Relaxed surfaces of Ti9B16TlCd (P3m1)

Miller indices refer to the conventional cell with roughly a = 3.0 Å, c = 33.2 Å. A slab's termination, or an adsorbate's site, needn't be the most stable one. Unless it was free, the lattice is the bulk crystal's, which may come from another functional.

A (0001) slab (16 B, 1 Cd, 9 Ti and 1 Tl atoms), relaxed in r2SCAN with the first 19 atoms held:
27
Lattice="3.0406 0 0 -1.5203 2.6333 0 0 0 45.1382" pbc="T T F"
Ti 0 0 12.902
B 1.52 0.878 14.518
B 0 1.756 14.515
Ti 0 0 16.13
B 1.52 0.878 17.733
B 0 1.756 17.731
Ti 0 0 19.337
B 1.52 0.878 20.946
B 0 1.756 20.945
Ti 0 0 22.553
B 1.52 0.878 24.16
B 0 1.756 24.16
Ti 0 0 25.768
B 1.52 0.878 27.373
B 0 1.756 27.373
Ti 0 0 28.976
B 1.52 0.878 30.589
B 0 1.756 30.589
Ti 0 0 32.204
Cd 1.52 0.878 7.302
Ti 0 0 9.753
B 1.52 0.878 11.287
B 0 1.756 11.278
B 1.52 0.878 33.82
B 0 1.756 33.817
Ti 0 0 35.342
Tl 0 1.756 37.845

A (01-15) slab (80 B, 5 Cd, 45 Ti and 5 Tl atoms), relaxed in r2SCAN with the first 41 atoms held:
135
Lattice="3.0406 0 0 -1.5203 35.6596 0 0 0 26.8631" pbc="T T F"
B 1.52 9.738 11.28
B 0 24.874 11.878
B 1.52 31.83 11.948
B 1.52 3.115 12.022
B 0 10.062 12.096
Ti 1.52 26.691 12.1
Ti 0 4.933 12.244
Ti 0 33.645 12.171
Ti 1.52 11.887 12.315
B 0 28.515 12.32
B 1.52 35.463 12.394
B 1.52 6.749 12.467
B 0 13.705 12.537
B 1.52 28.842 13.135
B 1.52 0.128 13.209
B 0 7.074 13.283
Cd 0 21.208 13.335
Ti 1.52 23.775 13.259
Ti 0 1.945 13.432
B 1.52 14.033 13.352
Ti 0 30.664 13.356
Ti 1.52 8.887 13.507
Tl 1.52 18.373 13.516
B 0 25.511 13.514
Ti 0 15.771 13.606
B 1.52 32.476 13.58
B 1.52 3.763 13.654
B 0 10.71 13.727
B 1.52 25.847 14.325
B 0 32.802 14.395
B 0 4.088 14.469
B 1.52 11.034 14.543
Ti 0 27.664 14.548
Ti 1.52 34.617 14.619
Ti 1.52 5.906 14.692
B 1.52 0.775 14.841
Ti 0 12.86 14.762
B 1.52 29.487 14.768
B 0 7.722 14.915
B 1.52 14.678 14.985
B 0 29.814 15.582
Ti 0 3.139 7.492
Ti 1.52 10.048 7.562
B 1.52 4.779 7.655
B 0 11.691 7.726
B 0 26.708 7.69
Tl 1.52 16.308 7.826
B 1.52 33.688 7.757
Cd 0 19.204 7.917
B 1.52 26.927 8.146
B 0 33.89 8.235
B 0 5.207 8.314
B 1.52 12.132 8.368
Ti 1.52 21.87 8.396
Ti 0 28.835 8.541
Ti 0 0.094 8.612
B 1.52 1.879 8.748
Ti 1.52 6.964 8.676
Ti 0 13.837 8.725
B 0 23.413 8.701
B 0 8.78 8.813
B 1.52 30.483 8.771
B 1.52 23.85 9.406
B 0 30.875 9.46
B 0 2.195 9.572
B 1.52 9.109 9.637
Ti 0 25.685 9.67
Ti 1.52 32.672 9.733
Ti 1.52 3.985 9.84
B 1.52 27.559 9.85
Ti 0 10.907 9.906
B 0 34.512 9.931
B 0 5.801 10.022
B 1.52 12.746 10.08
Tl 0 17.294 10.703
Cd 1.52 20.101 10.732
B 0 27.873 10.682
B 1.52 6.123 10.83
Ti 0 22.759 10.848
B 1.52 34.835 10.751
B 0 13.065 10.893
Ti 1.52 1.001 10.985
Ti 0 7.928 11.047
Ti 1.52 29.69 10.954
Ti 1.52 14.799 11.134
B 1.52 24.503 11.071
B 0 31.504 11.136
B 0 2.797 11.225
B 0 1.094 15.638
B 1.52 8.046 15.727
Ti 0 24.74 15.741
B 0 15.048 15.799
Ti 1.52 31.621 15.817
Ti 1.52 2.889 15.878
Ti 0 9.859 15.909
Cd 1.52 22.197 15.915
Ti 1.52 16.792 16.033
B 1.52 26.484 15.963
B 0 33.426 16.033
B 0 4.716 16.112
B 1.52 11.676 16.181
Tl 0 19.461 16.268
B 0 26.808 16.777
B 1.52 33.749 16.842
B 1.52 5.038 16.932
B 0 11.989 17.013
Ti 1.52 28.641 16.955
Ti 0 35.565 17.023
Ti 0 6.878 17.129
Ti 1.52 13.861 17.195
B 0 30.439 17.227
B 0 1.695 17.291
B 1.52 8.674 17.403
B 0 15.69 17.469
B 1.52 2.011 18.115
B 0 9.066 18.091
Ti 1.52 25.705 18.119
B 1.52 30.767 18.051
B 1.52 16.108 18.182
Ti 0 32.585 18.187
Ti 0 3.796 18.251
Ti 1.52 10.714 18.323
B 0 27.41 18.492
B 1.52 34.343 18.549
B 1.52 5.659 18.628
Ti 0 17.628 18.561
Cd 0 23.163 18.575
B 0 12.619 18.718
B 0 5.862 19.105
B 1.52 27.848 19.135
B 1.52 12.837 19.175
Tl 1.52 20.362 19.15
B 0 34.771 19.208
Ti 0 29.494 19.3
Ti 0 0.751 19.372

A (10-15) slab (80 B, 5 Cd, 45 Ti and 5 Tl atoms), relaxed in r2SCAN with the first 43 atoms held:
135
Lattice="3.0406 0 0 1.5203 35.6596 0 0 0 26.8631" pbc="T T F"
B 1.52 21.061 11.28
B 3.041 5.931 11.88
Cd 1.52 13.106 11.897
B 3.041 34.631 11.949
B 1.52 27.686 12.023
Ti 1.52 4.109 12.101
B 3.041 20.739 12.096
Ti 3.041 25.867 12.244
Ti 1.52 32.815 12.171
B 3.041 2.284 12.32
Ti 1.52 18.913 12.315
B 3.041 30.996 12.393
Tl 1.52 9.947 12.531
B 3.041 17.084 12.533
B 1.52 24.05 12.467
B 1.52 1.96 13.136
B 1.52 30.673 13.209
Ti 1.52 7.02 13.257
B 3.041 23.727 13.284
Ti 3.041 0.137 13.356
B 1.52 16.772 13.354
Ti 3.041 28.855 13.432
B 3.041 5.279 13.51
Ti 1.52 21.914 13.507
Ti 3.041 15.024 13.604
B 3.041 33.983 13.58
B 3.041 20.089 13.727
B 1.52 27.036 13.654
B 1.52 4.959 14.327
Cd 3.041 12.134 14.344
B 1.52 33.659 14.396
Ti 3.041 3.137 14.548
B 1.52 19.767 14.544
B 3.041 26.713 14.47
Ti 3.041 31.843 14.619
Ti 1.52 24.894 14.692
B 1.52 1.312 14.767
Ti 3.041 17.941 14.763
B 1.52 30.024 14.841
B 3.041 23.078 14.914
Tl 3.041 8.975 14.978
B 1.52 16.112 14.98
B 3.041 0.988 15.583
Tl 1.52 12.022 6.901
Ti 3.041 27.662 7.492
Ti 1.52 20.757 7.561
B 3.041 4.086 7.69
B 3.041 19.104 7.722
B 1.52 26.022 7.655
B 3.041 32.771 7.758
B 1.52 3.863 8.146
B 1.52 32.569 8.235
B 3.041 25.594 8.314
Ti 1.52 8.87 8.383
B 1.52 18.667 8.36
Ti 3.041 1.958 8.539
Ti 3.041 30.705 8.612
B 3.041 7.328 8.685
Ti 1.52 23.839 8.676
B 1.52 28.92 8.748
B 1.52 0.314 8.772
Ti 3.041 16.992 8.777
B 3.041 22.022 8.811
Cd 3.041 14.122 9.22
B 1.52 6.92 9.398
B 1.52 35.581 9.462
B 1.52 21.694 9.636
B 3.041 28.605 9.572
Ti 3.041 5.103 9.674
Tl 3.041 11.067 9.741
Ti 3.041 33.786 9.734
B 1.52 3.233 9.848
Ti 1.52 26.815 9.841
Ti 3.041 19.897 9.904
B 1.52 31.947 9.931
B 3.041 25 10.022
B 1.52 18.073 10.093
B 3.041 2.922 10.681
Ti 3.041 8.032 10.835
B 1.52 24.678 10.83
B 3.041 31.625 10.752
B 3.041 17.749 10.909
Ti 1.52 1.106 10.955
Ti 3.041 22.872 11.047
Ti 1.52 29.799 10.985
B 1.52 6.278 11.066
Ti 1.52 15.999 11.112
B 1.52 34.954 11.137
B 3.041 28.003 11.225
B 3.041 29.705 15.638
B 1.52 22.754 15.727
Ti 3.041 6.042 15.764
B 3.041 15.777 15.797
Ti 3.041 34.835 15.814
Ti 3.041 20.944 15.908
Ti 1.52 27.91 15.878
B 1.52 4.297 15.958
Ti 1.52 14.035 16.011
B 1.52 33.03 16.032
B 3.041 26.084 16.112
B 1.52 19.128 16.18
B 3.041 3.966 16.772
Cd 1.52 11.136 16.844
B 3.041 32.706 16.84
B 1.52 25.761 16.932
Ti 1.52 2.144 16.958
B 3.041 18.819 17.014
Ti 1.52 30.892 17.022
Ti 3.041 23.923 17.129
B 3.041 0.349 17.225
Ti 1.52 16.955 17.19
B 3.041 29.103 17.291
B 3.041 15.119 17.449
B 1.52 22.126 17.402
B 1.52 0.018 18.047
Tl 1.52 7.927 18.013
Ti 1.52 5.028 18.099
B 3.041 21.735 18.092
B 1.52 28.787 18.115
B 1.52 14.721 18.168
Ti 1.52 33.865 18.187
Ti 1.52 20.087 18.325
Ti 3.041 27.002 18.251
B 3.041 3.359 18.503
Ti 3.041 13.172 18.468
B 3.041 32.111 18.549
B 1.52 25.139 18.628
B 3.041 18.186 18.715
B 1.52 2.921 19.142
B 3.041 24.936 19.105
B 1.52 17.953 19.17
B 1.52 31.684 19.208
Ti 3.041 1.272 19.303
Ti 3.041 30.044 19.372
Cd 3.041 10.379 19.456

A (10-16) slab (80 B, 5 Cd, 45 Ti and 5 Tl atoms), relaxed in r2SCAN with the first 51 atoms held:
135
Lattice="3.0406 0 0 0 36.7136 0 0 0 26.5984" pbc="T T F"
B 0 8.653 11.114
B 1.52 31.109 11.123
Ti 0 29.279 11.223
B 1.52 27.452 11.325
B 0 1.33 11.512
Ti 1.52 36.217 11.614
B 1.52 20.131 11.724
B 0 34.388 11.714
B 1.52 8.279 11.908
Ti 0 18.37 11.857
Ti 0 6.447 12.007
B 1.52 4.611 12.104
B 0 27.075 12.118
Ti 1.52 25.251 12.22
B 0 23.415 12.317
Cd 0 15.437 12.403
B 1.52 34.01 12.507
Ti 0 32.182 12.607
B 1.52 30.352 12.707
Tl 0 12.242 12.825
B 0 4.233 12.896
Ti 1.52 2.399 12.994
B 0 0.575 13.097
B 1.52 23.04 13.111
Ti 0 21.203 13.208
B 1.52 19.364 13.303
Ti 0 9.274 13.355
B 1.52 7.52 13.491
B 0 29.976 13.5
Ti 1.52 28.146 13.6
B 0 26.319 13.702
B 1.52 0.197 13.889
Ti 0 35.084 13.991
B 0 18.998 14.101
B 1.52 33.254 14.091
Ti 1.52 17.237 14.234
B 0 7.146 14.285
Ti 1.52 5.313 14.384
B 0 3.478 14.481
B 1.52 25.942 14.495
Ti 0 24.118 14.597
B 1.52 22.282 14.694
Cd 1.52 14.303 14.78
B 0 32.877 14.884
Ti 1.52 31.048 14.984
B 0 29.219 15.084
Tl 1.52 11.109 15.202
B 1.52 3.1 15.273
Ti 0 1.266 15.371
B 0 21.907 15.488
B 1.52 36.155 15.474
Tl 0 14.462 7.199
B 1.52 6.706 7.604
Ti 1.52 27.389 7.596
Cd 0 17.623 7.71
B 0 25.746 7.654
B 1.52 36.112 7.822
Ti 0 34.455 7.893
B 0 6.456 8.045
B 1.52 32.691 8.051
Ti 1.52 4.532 8.302
B 1.52 25.267 8.28
B 0 2.905 8.437
Ti 0 23.452 8.524
Ti 0 11.417 8.564
B 1.52 21.757 8.641
B 0 32.226 8.66
B 1.52 9.865 8.801
B 0 28.589 8.928
Ti 1.52 30.419 8.913
B 1.52 2.407 9.044
Ti 0 0.571 9.178
B 0 21.257 9.238
B 1.52 35.478 9.385
B 0 9.419 9.492
Ti 1.52 19.528 9.472
B 0 5.716 9.698
Ti 1.52 7.585 9.651
B 1.52 28.206 9.729
B 1.52 24.533 9.934
Ti 0 26.389 9.882
Tl 1.52 13.507 10.076
Cd 1.52 16.51 10.057
B 0 35.118 10.156
B 0 31.488 10.325
Ti 1.52 33.299 10.275
B 1.52 5.345 10.508
B 1.52 1.676 10.692
Ti 0 3.511 10.657
B 0 24.161 10.732
B 0 20.502 10.915
Ti 1.52 22.339 10.875
Ti 1.52 10.436 10.992
Ti 1.52 20.074 15.535
B 0 18.245 15.687
Ti 1.52 8.134 15.767
B 0 6.382 15.866
Ti 0 27.034 15.939
B 1.52 28.874 15.905
B 1.52 25.208 16.089
Ti 1.52 33.965 16.322
B 0 35.774 16.272
B 0 32.146 16.441
B 1.52 17.89 16.493
Ti 0 16.094 16.61
Ti 0 4.163 16.721
B 1.52 6 16.658
B 1.52 2.342 16.866
B 0 24.829 16.894
Ti 1.52 22.966 16.954
B 0 21.142 17.118
B 1.52 31.786 17.212
Ti 0 29.981 17.421
Cd 0 12.953 17.488
B 1.52 28.145 17.555
Ti 1.52 0.126 17.686
B 0 1.955 17.663
B 1.52 20.704 17.777
Ti 0 19.007 17.898
B 0 35.037 17.937
Ti 0 6.996 18.046
Tl 0 9.951 18.094
B 1.52 17.201 18.15
B 0 27.649 18.158
B 1.52 5.284 18.339
Ti 1.52 26.019 18.297
B 1.52 34.574 18.548
B 0 24.096 18.554
Ti 0 32.809 18.705
B 0 16.693 18.787
B 1.52 31.152 18.775
B 0 4.802 18.948
Ti 1.52 15.129 18.873
Ti 1.52 3.142 18.999
B 1.52 23.851 19.001

A (01-15) slab (80 B, 5 Cd, 45 Ti and 5 Tl atoms), relaxed in r2SCAN with the first 66 atoms held:
135
Lattice="3.0406 0 0 -1.5203 35.6596 0 0 0 29.3047" pbc="T T F"
B 0 20.985 11.729
B 1.52 27.941 11.799
B 0 6.173 11.946
B 0 34.886 11.873
Ti 1.52 22.802 11.951
Ti 0 29.756 12.022
Ti 0 1.044 12.095
Ti 1.52 7.998 12.166
B 0 24.626 12.171
B 1.52 31.574 12.244
B 1.52 2.86 12.318
B 0 9.816 12.388
B 1.52 24.953 12.986
B 0 3.185 13.134
Ti 1.52 19.886 13.11
B 0 31.899 13.06
B 1.52 10.144 13.202
Cd 0 17.319 13.185
Ti 0 26.775 13.206
Ti 1.52 33.716 13.282
Ti 1.52 4.998 13.358
Tl 1.52 14.484 13.367
B 0 21.621 13.365
B 1.52 28.587 13.431
Ti 0 11.882 13.456
B 0 35.533 13.505
B 0 6.821 13.578
B 1.52 21.957 14.176
B 0 28.913 14.246
B 0 0.199 14.32
B 1.52 7.145 14.394
Ti 0 23.775 14.398
Ti 1.52 2.017 14.542
Ti 1.52 30.728 14.469
Ti 0 8.97 14.613
B 1.52 25.598 14.618
B 0 32.546 14.692
B 0 3.832 14.765
B 1.52 10.789 14.835
B 0 25.925 15.433
B 1.52 32.871 15.507
B 1.52 4.157 15.581
B 0 11.117 15.649
Cd 1.52 18.291 15.632
Ti 0 20.858 15.557
Ti 1.52 27.747 15.654
Ti 0 34.688 15.729
Ti 0 5.97 15.805
Tl 0 15.456 15.814
B 1.52 22.594 15.812
Ti 1.52 12.854 15.904
B 0 29.56 15.878
B 0 0.846 15.952
B 1.52 7.794 16.025
B 0 22.93 16.623
B 1.52 29.885 16.693
B 1.52 1.171 16.767
B 0 8.118 16.841
Ti 1.52 24.747 16.846
Ti 0 31.7 16.917
Ti 0 2.989 16.99
Ti 1.52 9.943 17.06
B 0 26.57 17.066
B 1.52 33.518 17.139
B 1.52 4.805 17.213
B 0 11.761 17.282
B 1.52 29.824 7.6
B 0 30.071 8.056
Ti 1.52 31.946 8.449
B 0 33.58 8.703
B 1.52 26.775 8.786
B 0 26.937 9.295
B 1.52 34.01 9.348
Ti 0 21.927 9.636
Ti 1.52 28.851 9.606
Ti 1.52 0.144 9.703
B 1.52 23.575 9.782
B 0 30.673 9.768
B 0 1.811 9.937
B 1.52 9.054 10.212
Tl 0 13.556 10.362
Cd 1.52 16.355 10.358
B 0 23.98 10.482
B 1.52 2.267 10.589
B 1.52 30.978 10.601
B 0 9.251 10.679
Ti 0 18.933 10.776
Ti 1.52 25.768 10.787
B 1.52 20.658 10.896
Ti 0 32.779 10.876
Ti 0 4.079 10.975
B 0 27.604 10.971
B 1.52 34.597 11.047
Ti 1.52 11.08 11.095
B 1.52 5.757 11.219
B 1.52 26.893 17.88
B 0 5.114 18.044
Ti 1.52 21.801 18.014
B 0 33.844 17.971
Ti 0 0.018 18.118
B 1.52 12.109 18.086
Ti 0 28.721 18.059
Ti 1.52 6.933 18.212
Cd 0 19.276 18.197
B 0 23.554 18.251
B 1.52 30.519 18.327
Ti 0 13.853 18.441
B 1.52 1.779 18.495
B 0 8.739 18.475
Tl 1.52 16.583 18.615
B 0 2.219 19.15
B 1.52 23.858 19.081
B 0 30.856 19.149
Ti 1.52 32.607 19.222
B 1.52 9.049 19.296
Ti 0 25.717 19.29
Ti 1.52 3.922 19.378
Ti 0 10.899 19.47
B 1.52 27.535 19.56
B 0 5.729 19.754
B 1.52 12.683 19.762
B 0 27.949 20.246
Ti 0 22.554 20.337
B 1.52 6.191 20.397
Ti 1.52 29.585 20.413
Ti 0 7.855 20.635
B 0 12.995 20.604
Ti 1.52 14.695 20.833
B 1.52 24.415 20.779
Cd 1.52 20.05 20.919
B 1.52 9.656 20.996
B 0 24.592 21.237
Tl 0 17.282 21.556
B 0 10.087 21.651
Ti 1.52 11.721 21.841

A (01-14) slab (80 B, 5 Cd, 45 Ti and 5 Tl atoms), relaxed in r2SCAN with the first 81 atoms held:
135
Lattice="3.0406 0 0 0 34.7736 0 0 0 30.791" pbc="T T F"
B 1.52 5.924 11.67
B 0 2.596 11.807
Ti 0 25.577 11.871
Ti 0 7.718 12.021
B 0 30.713 12.081
B 0 12.862 12.228
B 1.52 27.38 12.219
B 1.52 9.521 12.369
Ti 1.52 32.508 12.431
B 1.52 2.862 12.643
Ti 1.52 14.577 12.604
Tl 0 17.18 12.698
Cd 1.52 20.02 12.716
Ti 0 22.586 12.822
B 0 34.306 12.781
Ti 0 4.66 12.993
B 0 27.649 13.055
B 0 9.787 13.206
B 1.52 24.299 13.198
B 1.52 6.456 13.343
Ti 1.52 29.451 13.403
Ti 1.52 11.592 13.553
B 1.52 34.573 13.617
B 0 31.243 13.754
B 0 13.39 13.903
Ti 0 1.596 13.967
B 0 24.577 14.031
B 0 6.722 14.18
B 1.52 3.394 14.317
Ti 1.52 26.375 14.381
Ti 1.52 8.515 14.531
B 1.52 31.511 14.59
B 1.52 13.66 14.738
B 0 28.178 14.728
B 0 10.319 14.879
Ti 0 33.306 14.941
Ti 0 15.375 15.114
B 0 3.66 15.153
Tl 1.52 17.977 15.208
Cd 0 20.818 15.226
B 1.52 0.33 15.29
Ti 1.52 23.383 15.331
Ti 1.52 5.458 15.503
B 1.52 28.447 15.564
B 1.52 10.584 15.715
B 0 25.097 15.708
B 0 7.254 15.853
Ti 0 30.249 15.912
B 0 0.597 16.127
Ti 0 12.39 16.063
B 1.52 32.041 16.264
B 1.52 14.188 16.412
Ti 1.52 2.394 16.476
B 1.52 25.375 16.54
B 1.52 7.52 16.689
B 0 4.191 16.826
Ti 0 27.172 16.89
Ti 0 9.313 17.04
B 0 32.308 17.1
B 0 14.457 17.247
B 1.52 28.976 17.238
B 1.52 11.116 17.388
Ti 1.52 34.103 17.45
Ti 1.52 16.173 17.623
B 1.52 4.458 17.663
Tl 0 18.775 17.717
Cd 1.52 21.615 17.735
B 0 1.127 17.8
Ti 0 24.181 17.841
Ti 0 6.256 18.012
B 0 29.244 18.074
B 0 11.382 18.225
B 1.52 25.895 18.217
B 1.52 8.051 18.362
Ti 1.52 31.047 18.422
B 1.52 1.394 18.636
Ti 1.52 13.187 18.572
B 0 32.839 18.773
B 0 14.985 18.922
Ti 0 3.191 18.986
B 0 26.173 19.05
B 1.52 8.065 7.645
B 0 8.219 8.125
Ti 1.52 10.092 8.616
B 0 11.759 8.977
Ti 1.52 6.976 9.588
B 1.52 12.141 9.627
Tl 1.52 16.37 9.65
B 0 8.757 9.856
Cd 0 19.203 9.861
Ti 0 13.799 10.128
Ti 1.52 21.844 10.347
B 1.52 33.63 10.526
Ti 1.52 3.907 10.64
B 1.52 9.015 10.701
B 0 23.361 10.743
B 0 5.633 10.825
B 0 33.838 11.023
Ti 0 10.804 11.091
B 1.52 12.611 11.392
B 1.52 23.812 11.437
Ti 1.52 0.842 11.534
B 1.52 30.518 11.507
B 0 8.332 19.199
B 1.52 4.977 19.347
Ti 1.52 27.968 19.356
Ti 1.52 10.106 19.458
B 1.52 33.094 19.588
B 1.52 15.363 19.683
B 0 29.749 19.746
Ti 0 0.109 19.954
Ti 0 16.891 20.102
B 0 5.225 20.191
B 1.52 1.902 20.319
Ti 1.52 24.985 20.31
Ti 1.52 7.038 20.507
Cd 0 22.385 20.456
B 1.52 29.999 20.589
Tl 1.52 19.593 20.72
B 0 26.649 20.819
B 0 8.939 20.91
Ti 0 31.826 20.884
B 0 2.142 21.168
B 1.52 33.594 21.277
Ti 1.52 3.922 21.428
B 1.52 9.05 21.431
B 1.52 27.044 21.48
Ti 0 28.73 21.83
B 0 5.71 21.936
B 0 33.867 22.124
Ti 1.52 0.826 22.326
B 1.52 30.49 22.333
B 1.52 5.923 22.424
B 0 30.883 23.009
Ti 1.52 32.504 23.292

A (01-13) slab (80 B, 5 Cd, 45 Ti and 5 Tl atoms), relaxed in r2SCAN with the first 79 atoms held:
135
Lattice="3.0406 0 0 -1.5203 34.0685 0 0 0 30.7537" pbc="T T F"
Ti 1.52 0.612 11.668
Cd 0 19.078 11.778
B 0 26.455 11.825
B 1.52 29.788 11.932
Ti 0 10.611 11.992
B 0 2.378 12.15
Ti 1.52 21.628 12.073
B 1.52 5.708 12.258
Ti 0 31.552 12.414
B 1.52 12.378 12.473
B 0 23.31 12.574
Ti 0 7.47 12.741
B 1.52 26.661 12.678
B 1.52 33.32 12.895
B 1.52 2.582 13.003
B 1.52 9.243 13.22
Ti 0 28.433 13.158
B 0 12.586 13.326
B 1.52 23.526 13.425
Ti 0 4.35 13.484
B 1.52 30.194 13.64
B 0 33.524 13.749
Ti 1.52 14.269 13.827
Ti 0 25.292 13.906
B 1.52 6.115 13.966
B 0 9.447 14.074
Tl 0 16.857 14.112
Ti 0 1.222 14.23
Cd 1.52 19.688 14.34
B 1.52 27.065 14.386
B 0 30.399 14.494
Ti 1.52 11.221 14.553
Ti 0 22.239 14.634
B 1.52 2.989 14.711
B 0 6.318 14.82
B 0 12.989 15.035
Ti 1.52 32.163 14.976
B 1.52 23.92 15.136
B 0 27.271 15.239
Ti 1.52 8.081 15.302
B 0 33.93 15.457
B 0 3.193 15.565
Ti 1.52 29.043 15.719
B 0 9.854 15.782
B 1.52 13.196 15.887
Ti 1.52 4.96 16.046
B 0 24.136 15.987
B 0 30.804 16.202
B 0 0.066 16.31
Ti 0 14.879 16.389
B 0 6.725 16.528
Ti 1.52 25.903 16.468
B 1.52 10.057 16.636
Tl 1.52 17.467 16.674
Ti 1.52 1.833 16.791
Cd 0 20.299 16.901
B 0 27.676 16.948
Ti 0 11.832 17.115
B 1.52 31.009 17.055
Ti 1.52 22.85 17.196
B 0 3.599 17.273
B 1.52 6.929 17.381
Ti 0 32.774 17.537
B 1.52 13.599 17.596
B 0 24.531 17.697
B 1.52 27.882 17.801
Ti 0 8.692 17.864
B 0 0.472 18.018
B 1.52 3.804 18.126
B 1.52 10.464 18.343
Ti 0 29.654 18.281
B 0 13.807 18.449
B 1.52 24.747 18.548
Ti 0 5.571 18.607
B 1.52 31.415 18.763
B 1.52 0.677 18.872
Ti 1.52 15.49 18.95
Ti 0 26.513 19.029
B 1.52 7.336 19.089
B 1.52 11.357 7.653
B 0 11.529 8.136
Tl 0 15.793 8.191
B 1.52 8.09 8.383
Ti 1.52 13.262 8.809
Cd 1.52 18.589 8.759
B 0 8.164 8.904
Ti 1.52 10.043 9.453
Ti 0 21.127 9.549
B 1.52 1.874 9.855
B 0 11.85 9.901
B 1.52 22.606 10.072
Ti 1.52 6.875 10.268
B 0 2.04 10.363
B 0 8.632 10.65
B 0 32.767 10.569
B 1.52 12.013 10.765
B 0 22.986 10.802
Ti 1.52 3.784 11.012
B 1.52 32.898 11.117
Tl 1.52 16.255 11.174
Ti 0 13.707 11.282
B 0 29.632 11.348
B 0 5.511 11.412
Ti 1.52 24.752 11.415
B 1.52 8.838 11.505
B 0 10.698 19.202
Ti 0 2.436 19.35
Ti 1.52 12.429 19.526
B 1.52 28.267 19.513
B 0 31.617 19.597
Cd 1.52 20.862 19.671
Ti 0 23.47 19.726
Tl 0 18.046 19.756
B 1.52 4.205 19.852
B 0 7.536 19.944
Ti 1.52 33.375 20.095
Ti 1.52 9.28 20.356
B 1.52 25.091 20.36
B 0 28.46 20.375
B 1.52 1.071 20.581
B 0 4.38 20.719
Ti 1.52 30.261 20.801
Ti 1.52 6.173 21.099
B 0 25.434 21.057
B 0 31.998 21.319
B 0 1.275 21.452
Ti 1.52 27.101 21.525
B 0 7.961 21.701
Ti 1.52 2.989 21.781
B 0 28.825 22.15
B 1.52 8.087 22.21
B 1.52 32.219 22.185
Ti 0 33.939 22.52
B 1.52 29.174 22.853
Ti 0 30.769 23.252

A (01-13) slab (80 B, 5 Cd, 45 Ti and 5 Tl atoms), relaxed in r2SCAN with the first 60 atoms held:
135
Lattice="3.0406 0 0 -1.5203 34.0685 0 0 0 28.7829" pbc="T T F"
Ti 1.52 14.269 11.589
B 1.52 6.115 11.728
Ti 0 25.292 11.668
B 0 9.447 11.836
Tl 0 16.857 11.874
Ti 0 1.222 11.992
Cd 1.52 19.688 12.102
B 1.52 27.065 12.148
Ti 1.52 11.221 12.315
B 0 30.399 12.256
Ti 0 22.239 12.396
B 1.52 2.989 12.473
B 0 6.318 12.582
Ti 1.52 32.163 12.737
B 0 12.989 12.796
B 1.52 23.92 12.898
B 0 27.271 13.001
Ti 1.52 8.081 13.064
B 0 33.93 13.218
B 0 3.193 13.327
B 0 9.854 13.544
Ti 1.52 29.043 13.481
B 1.52 13.196 13.649
B 0 24.136 13.748
Ti 1.52 4.96 13.808
B 0 30.804 13.964
B 0 0.066 14.072
Ti 0 14.879 14.15
Ti 1.52 25.903 14.23
B 0 6.725 14.289
B 1.52 10.057 14.397
Tl 1.52 17.467 14.436
Ti 1.52 1.833 14.553
Cd 0 20.299 14.663
B 0 27.676 14.709
B 1.52 31.009 14.817
Ti 0 11.832 14.877
B 0 3.599 15.035
Ti 1.52 22.85 14.957
B 1.52 6.929 15.143
Ti 0 32.774 15.299
B 1.52 13.599 15.358
B 0 24.531 15.459
Ti 0 8.692 15.625
B 1.52 27.882 15.563
B 0 0.472 15.78
B 1.52 3.804 15.888
Ti 0 29.654 16.043
B 1.52 10.464 16.105
B 0 13.807 16.211
B 1.52 24.747 16.31
Ti 0 5.571 16.369
B 1.52 31.415 16.525
B 1.52 0.677 16.634
Ti 1.52 15.49 16.712
Ti 0 26.513 16.791
B 1.52 7.336 16.851
B 0 10.668 16.959
Tl 0 18.078 16.997
Ti 0 2.443 17.115
B 1.52 1.922 7.618
B 0 11.93 7.976
B 0 2.079 8.124
Ti 1.52 6.972 8.094
B 0 32.794 8.356
B 0 8.559 8.492
B 1.52 12.068 8.46
Ti 1.52 3.831 8.762
Tl 1.52 16.372 8.756
B 1.52 32.919 8.886
Ti 0 13.823 9.131
B 0 29.638 9.108
B 0 5.567 9.162
B 1.52 8.856 9.237
Cd 0 19.145 9.171
Ti 1.52 24.762 9.248
Ti 1.52 0.671 9.451
B 0 26.372 9.631
B 1.52 29.741 9.638
Ti 0 10.601 9.763
B 0 2.427 9.899
Ti 1.52 21.639 9.948
B 1.52 5.75 10.02
B 1.52 12.409 10.222
Ti 0 31.571 10.222
B 0 23.327 10.314
B 1.52 26.667 10.385
Ti 0 7.478 10.552
B 1.52 33.331 10.643
B 1.52 2.616 10.758
B 1.52 9.248 10.989
Ti 0 28.386 10.95
B 0 12.591 11.088
B 1.52 23.543 11.181
Ti 0 4.38 11.251
B 1.52 30.175 11.393
B 0 33.536 11.502
Cd 1.52 20.889 17.329
B 1.52 28.28 17.28
Ti 1.52 12.457 17.397
B 0 31.624 17.356
Ti 0 23.437 17.528
B 1.52 4.196 17.606
B 0 7.535 17.715
B 0 14.197 17.921
Ti 1.52 33.382 17.855
B 1.52 25.136 18.013
B 0 28.491 18.126
Ti 1.52 9.33 18.184
B 1.52 1.076 18.345
B 0 4.376 18.47
Ti 1.52 30.278 18.559
B 0 11.077 18.709
B 1.52 14.406 18.787
Ti 1.52 6.134 18.855
B 0 25.322 18.879
B 0 32.016 19.076
B 0 1.282 19.213
Ti 0 16.082 19.186
Ti 1.52 27.131 19.353
Ti 1.52 2.997 19.544
B 0 7.914 19.486
B 1.52 11.374 19.454
Ti 0 12.98 19.849
Ti 1.52 23.872 19.946
B 0 28.892 19.879
B 1.52 32.232 19.939
B 1.52 8.048 19.991
Tl 1.52 18.573 20.097
Cd 0 21.332 20.082
Ti 0 33.95 20.286
B 0 25.641 20.639
B 1.52 29.206 20.616
Ti 0 30.8 21.012
B 1.52 25.755 21.121
